Relaxed structures from a DFT study of an ordered monolayer of the carboxylic acid C5H10O2 (R-COOH → RCOO* + ½ H2, R = butyl) on bare Mo(110)

They can include metastable forms, forms that only their symmetry keeps from distorting, and reference structures, such as a clean host or a free molecule. Many lattices were held, and may come from another functional. Learned potentials proposed many of the starting structures, and made any amorphous part.

A slab (5 C, 9 H, 12 Mo and 2 O atoms), relaxed in rev-vdW-DF2 with the first 6 atoms held:
28
Lattice="0.9076 5.1342 0 -3.6304 2.5671 0 0 0 36" pbc="T T F"
Mo -1.815 1.284 1
Mo -2.723 3.851 1
Mo 0 3.851 1
Mo 0 0 3.223
Mo -0.908 2.567 3.223
Mo -1.815 5.134 3.223
Mo -2.736 3.846 5.437
Mo 0.014 3.861 5.436
Mo -1.815 1.284 5.474
Mo -1.803 5.119 7.542
Mo -0.974 2.585 7.591
Mo 0.891 5.103 7.804
O -0.758 1.385 9.342
O -2.169 6.233 9.334
C -1.997 1.915 9.625
H -0.906 4.332 10.818
C -2.137 2.558 10.986
H -3.089 3.112 10.994
H -0.041 2.915 11.417
C -1.005 3.451 11.479
H -2.267 1.71 11.689
C -1.277 3.893 12.923
H 0.05 5.632 12.948
H -2.227 4.46 12.951
H -1.448 2.996 13.548
C -0.161 4.73 13.545
H -2.853 6.723 13.61
H -0.424 5.055 14.564

A slab (5 C, 9 H, 12 Mo and 2 O atoms), relaxed in rev-vdW-DF2 with the first 6 atoms held:
28
Lattice="0.9076 5.1342 0 -3.6304 2.5671 0 0 0 36" pbc="T T F"
Mo -1.815 1.284 1
Mo -2.723 3.851 1
Mo 0 3.851 1
Mo 0 0 3.223
Mo -0.908 2.567 3.223
Mo -1.815 5.134 3.223
Mo -1.808 1.301 5.434
Mo -0.002 3.839 5.441
Mo -2.726 3.846 5.475
Mo -0.007 0.01 7.57
Mo -1.778 5.087 7.566
Mo -0.94 2.527 7.789
O -3.009 4.91 9.312
O -2.418 2.655 9.384
C -2.039 3.968 9.589
H -0.272 3.801 10.801
C -1.27 4.263 10.856
H -1.127 5.358 10.894
H -2.064 2.658 12.072
C -2.008 3.762 12.108
H -3.054 4.128 12.104
H -0.234 3.941 13.331
C -1.307 4.208 13.391
H -1.34 5.312 13.455
H -1.833 2.498 14.636
C -1.921 3.597 14.65
H -2.994 3.844 14.728
H -1.425 3.963 15.562

A slab (5 C, 9 H, 12 Mo and 2 O atoms), relaxed in rev-vdW-DF2 with the first 6 atoms held:
28
Lattice="0.9076 5.1342 0 -3.6304 2.5671 0 0 0 36" pbc="T T F"
Mo -1.815 1.284 1
Mo -2.723 3.851 1
Mo 0 3.851 1
Mo 0 0 3.223
Mo -0.908 2.567 3.223
Mo -1.815 5.134 3.223
Mo -2.735 3.844 5.438
Mo 0.014 3.863 5.435
Mo -0.909 6.415 5.474
Mo -0.963 2.581 7.572
Mo -1.8 5.129 7.556
Mo 0.885 5.098 7.804
O -0.733 1.409 9.348
O -2.135 6.268 9.38
C -1.96 1.952 9.619
H -2.214 3.881 10.539
C -2.065 2.837 10.856
H 0.057 2.963 11.257
H -2.997 2.547 11.373
C -0.876 2.786 11.817
H -0.788 1.782 12.274
H -1.1 4.84 12.414
C -1.032 3.85 12.906
H -1.997 3.708 13.426
H -2.551 6.582 13.442
C 0.101 3.862 13.929
H 0.153 2.907 14.478
H -0.036 4.666 14.669

A slab (10 C, 18 H, 28 Mo and 4 O atoms), relaxed in rev-vdW-DF2 with the first 14 atoms held:
60
Lattice="-9.076 2.5671 0 -0.9076 -5.1342 0 0 0 36" pbc="T T F"
Mo -2.723 -3.851 1
Mo -9.076 -1.284 1
Mo -6.353 -1.284 1
Mo -3.63 -1.284 1
Mo -0.908 -1.284 1
Mo -7.261 1.283 1
Mo -4.538 1.284 1
Mo -7.261 -2.567 3.223
Mo -4.538 -2.567 3.223
Mo -1.815 -2.567 3.223
Mo -8.168 0 3.223
Mo -5.446 0 3.223
Mo -2.723 0 3.223
Mo 0 0 3.223
Mo -2.721 -3.848 5.422
Mo -9.104 -1.294 5.437
Mo -4.552 1.272 5.443
Mo -6.342 -1.267 5.457
Mo -3.631 -1.279 5.476
Mo -0.905 -1.296 5.477
Mo -7.246 1.271 5.472
Mo -7.26 -2.557 7.556
Mo -4.487 -2.557 7.606
Mo -9.946 -2.539 7.63
Mo -8.133 -0.042 7.619
Mo -2.688 0.054 7.555
Mo -1.837 -2.568 7.701
Mo -5.383 0.048 7.792
O -2.245 -1.158 9.304
O -8.402 1.303 9.29
O -6.066 1.426 9.341
O -4.586 -1.377 9.372
C -3.348 -1.966 9.562
C -7.209 0.675 9.586
H -8.705 -1.507 10.47
H -3.794 0.866 10.541
H -2.311 -3.446 10.683
C -3.17 -2.767 10.838
H -6.286 -0.752 10.842
C -7.147 -0.067 10.898
C -4.377 -3.561 11.324
C -8.402 -0.833 11.295
H -9.24 -0.129 11.446
H -5.232 -2.882 11.49
H -2.856 -2.044 11.619
H -6.904 0.682 11.677
H -8.916 2.114 12.199
H -7.337 -2.365 12.372
H -2.312 0.109 12.398
H -4.723 -0.68 12.483
C -8.164 -1.655 12.563
C -3.137 0.812 12.61
C -9.409 -2.412 13.022
C -4.321 0.051 13.202
H -1.12 -4.281 13.346
H -3.652 -3.61 13.361
H -7.81 -0.99 13.374
H -5.142 0.735 13.473
H -8.282 2.048 13.866
H -4.029 -0.499 14.111

A slab (10 C, 18 H, 28 Mo and 4 O atoms), relaxed in rev-vdW-DF2 with the first 14 atoms held:
60
Lattice="-9.076 2.5671 0 -0.9076 -5.1342 0 0 0 36" pbc="T T F"
Mo -2.723 -3.851 1
Mo -9.076 -1.284 1
Mo -6.353 -1.284 1
Mo -3.63 -1.284 1
Mo -0.908 -1.284 1
Mo -7.261 1.283 1
Mo -4.538 1.284 1
Mo -7.261 -2.567 3.223
Mo -4.538 -2.567 3.223
Mo -1.815 -2.567 3.223
Mo -8.168 0 3.223
Mo -5.446 0 3.223
Mo -2.723 0 3.223
Mo 0 0 3.223
Mo -5.429 -3.836 5.438
Mo -9.076 -1.255 5.44
Mo -7.26 1.268 5.443
Mo -2.735 -3.867 5.462
Mo -6.361 -1.27 5.478
Mo -3.625 -1.276 5.463
Mo -0.902 -1.298 5.472
Mo -7.291 -2.551 7.537
Mo -1.883 -2.564 7.572
Mo -5.403 -0.043 7.591
Mo -9.008 2.512 7.577
Mo -4.561 -2.651 7.696
Mo -2.704 0.012 7.683
Mo -8.217 -0.029 7.814
O -6.041 -2.499 9.284
O -1.191 -0.214 9.295
O -0.644 -2.478 9.386
O -6.612 -0.231 9.351
C -5.658 -1.194 9.576
C -0.253 -1.176 9.598
H -7.461 1.954 10.515
H -3.617 0.574 10.685
C -8.473 1.649 10.835
H -4.114 -1.874 10.856
C -4.934 -1.134 10.9
H -1.155 -4.098 11.212
H -8.346 0.68 11.35
H -5.21 0.966 11.347
C -4.405 0.212 11.376
H -5.659 -1.522 11.646
C -9.936 -2.424 11.79
H -8.001 -1.635 12.305
H -0.866 -0.233 12.286
H -3.431 -3.308 12.729
C -8.893 -2.023 12.835
H -3.035 -0.668 12.799
C -3.842 0.089 12.796
H -0.694 -2.643 13.281
C -4.226 -3.729 13.364
H -5.032 -2.981 13.433
H -8.552 -2.918 13.391
H -4.63 -0.311 13.461
C -9.405 -0.969 13.817
H -3.81 -3.865 14.375
H -1.168 -3.925 14.416
H -8.616 -0.645 14.513

A slab (10 C, 18 H, 28 Mo and 4 O atoms), relaxed in rev-vdW-DF2 with the first 14 atoms held:
60
Lattice="-9.076 2.5671 0 -0.9076 -5.1342 0 0 0 36" pbc="T T F"
Mo -2.723 -3.851 1
Mo -9.076 -1.284 1
Mo -6.353 -1.284 1
Mo -3.63 -1.284 1
Mo -0.908 -1.284 1
Mo -7.261 1.283 1
Mo -4.538 1.284 1
Mo -7.261 -2.567 3.223
Mo -4.538 -2.567 3.223
Mo -1.815 -2.567 3.223
Mo -8.168 0 3.223
Mo -5.446 0 3.223
Mo -2.723 0 3.223
Mo 0 0 3.223
Mo -5.431 -3.83 5.435
Mo -9.072 -1.257 5.444
Mo -7.259 1.269 5.446
Mo -2.735 -3.868 5.461
Mo -6.365 -1.271 5.477
Mo -3.628 -1.274 5.461
Mo -0.898 -1.3 5.472
Mo -7.277 -2.552 7.555
Mo -1.886 -2.562 7.567
Mo -5.414 -0.039 7.579
Mo -9.001 2.512 7.579
Mo -4.565 -2.651 7.701
Mo -2.713 0.016 7.664
Mo -8.224 -0.026 7.824
O -5.999 -2.481 9.332
O -1.229 -0.22 9.262
O -0.659 -2.478 9.388
O -6.604 -0.228 9.355
C -5.629 -1.168 9.576
C -0.283 -1.169 9.593
H -3.727 -0.733 10.51
H -7.585 2.109 10.597
C -4.759 -0.975 10.82
C -8.572 1.692 10.864
H -1.389 -4.127 11.245
H -5.436 1.037 11.221
H -4.705 -1.957 11.326
H -8.375 0.725 11.358
C -1.116 -5.035 11.809
C -5.261 0.103 11.783
H -1.155 -0.347 12.169
H -6.238 -0.198 12.206
H -3.308 0.707 12.468
H -8.352 -1.684 12.614
C -4.264 0.368 12.911
C -9.315 -2.075 12.997
H -1.143 -2.682 13.306
H -5.899 -2.766 13.4
H -4.038 -0.576 13.442
H -8.156 2.164 13.595
C -5.677 -3.721 13.906
C -0.903 -3.59 13.886
H -1.847 -3.969 14.312
H -5.698 1.077 14.396
H -4.936 -3.52 14.695
H -9.329 -0.726 14.723

A slab (5 C, 9 H, 16 Mo and 2 O atoms), relaxed in rev-vdW-DF2 with the first 8 atoms held:
32
Lattice="-5.4456 0 0 -0.9076 -5.1342 0 0 0 36" pbc="T T F"
Mo -5.446 -3.851 1
Mo -2.723 -3.851 1
Mo -3.63 -1.284 1
Mo -0.908 -1.284 1
Mo -4.538 -2.567 3.223
Mo -1.815 -2.567 3.223
Mo -2.723 0 3.223
Mo 0 0 3.223
Mo -2.722 -3.862 5.432
Mo -5.416 -3.842 5.445
Mo -3.638 -1.269 5.481
Mo -0.92 -1.275 5.47
Mo -0.941 -5.112 7.629
Mo -4.565 -2.617 7.621
Mo -1.889 -2.606 7.58
Mo -2.717 -0.016 7.703
O -5.328 -1.354 9.26
O -2.228 -1.357 9.342
C -1.051 -0.652 9.551
H -3.314 -3.51 10.288
H -0.98 -4.405 10.837
C -1.89 -5.03 10.859
C -3.114 -4.171 11.156
H -4.004 -4.815 11.273
H -0.844 -0.643 11.667
H -4.27 -1.734 11.764
H -2.001 -2.702 12.272
C -2.92 -3.304 12.399
C -4.106 -2.375 12.645
H -5.032 -2.95 12.818
H -2.748 -3.951 13.28
H -3.945 -1.726 13.52

A slab (5 C, 9 H, 16 Mo and 2 O atoms), relaxed in rev-vdW-DF2 with the first 8 atoms held:
32
Lattice="5.4456 0 0 -1.8152 5.1342 0 0 0 36" pbc="T T F"
Mo 0.908 1.284 1
Mo 3.63 1.284 1
Mo 0 3.851 1
Mo 2.723 3.851 1
Mo 0 0 3.223
Mo 2.723 0 3.223
Mo -0.908 2.567 3.223
Mo 1.815 2.567 3.223
Mo 2.732 3.837 5.415
Mo 0.896 1.293 5.469
Mo 3.625 1.291 5.489
Mo 0.01 3.865 5.458
Mo 2.656 0.028 7.642
Mo 1.782 2.636 7.625
Mo 3.602 5.001 7.566
Mo -0.855 2.528 7.718
O -0.389 1.118 9.316
O 1.952 1.328 9.288
C 0.717 1.918 9.547
H -1.069 3.843 10.294
C 0.687 2.705 10.841
H 1.442 3.507 10.767
C -0.683 3.288 11.176
H 4.043 2.469 11.357
H 1.019 2.027 11.653
H 4.764 0.132 11.876
H 0.045 5.071 12.144
C -0.641 4.234 12.376
C 3.422 4.773 12.742
H 2.754 3.956 13.065
H -0.201 3.71 13.245
H 5.289 0.371 13.564

A slab (5 C, 9 H, 16 Mo and 2 O atoms), relaxed in rev-vdW-DF2 with the first 8 atoms held:
32
Lattice="-5.4456 0 0 -0.9076 -5.1342 0 0 0 36" pbc="T T F"
Mo -5.446 -3.851 1
Mo -2.723 -3.851 1
Mo -3.63 -1.284 1
Mo -0.908 -1.284 1
Mo -4.538 -2.567 3.223
Mo -1.815 -2.567 3.223
Mo -2.723 0 3.223
Mo 0 0 3.223
Mo -5.435 -3.854 5.427
Mo -2.706 -3.841 5.455
Mo -3.654 -1.267 5.476
Mo -0.917 -1.267 5.48
Mo -1.798 -2.657 7.58
Mo -4.62 -2.593 7.64
Mo -2.823 -0.006 7.647
Mo -0.971 -5.11 7.696
O -2.927 -1.571 9.139
O -5.213 -1.296 9.339
C -3.971 -0.68 9.51
H -3.069 -3.89 10.297
H -5.506 -4.376 10.913
C -3.819 -0.023 10.861
C -3.358 -4.545 11.143
H -1.683 -0.205 11.19
H -4.072 -0.779 11.633
H -1.649 -2.493 11.845
H -4.132 -2.935 12.348
C -3.355 -3.718 12.431
C -1.999 -3.074 12.716
H -1.236 -3.839 12.936
H -3.656 -4.356 13.284
H -2.046 -2.393 13.581
